Relaxed point defects in Mg5Zn2 (Ibam)

Each is one defect in a periodic cell, named by the atoms that it adds and removes. Nearby atoms may have rearranged, and its site needn't be the most stable one. Unless it was free, the lattice is the bulk crystal's, which may come from another functional.

One interstitial H atom (HMg10Zn4), relaxed in r2SCAN with the lattice free:
15
Lattice="-0.004 -0.0104 -5.9699 -6.9545 0.0116 -0.0046 10.4146 6.6971 -8.9365" pbc="T T T"
Mg 7.972 5.601 -11.971
Zn 5.277 5.046 -11.945
Mg 3.404 3.629 -10.438
Zn 1.575 5.128 -8.967
Mg 5.805 5.554 -8.989
Mg 0.053 3.173 -7.493
H -1.361 1.721 -7.402
Mg 3.382 3.616 -7.446
Zn 1.823 1.653 -5.985
Mg -2.487 1.126 -5.824
Mg -0.002 0.014 -4.478
Mg 0.03 3.158 -4.505
Zn -1.904 1.719 -3.084
Mg -4.604 1.17 -2.985
Mg -0.061 0.058 -1.488
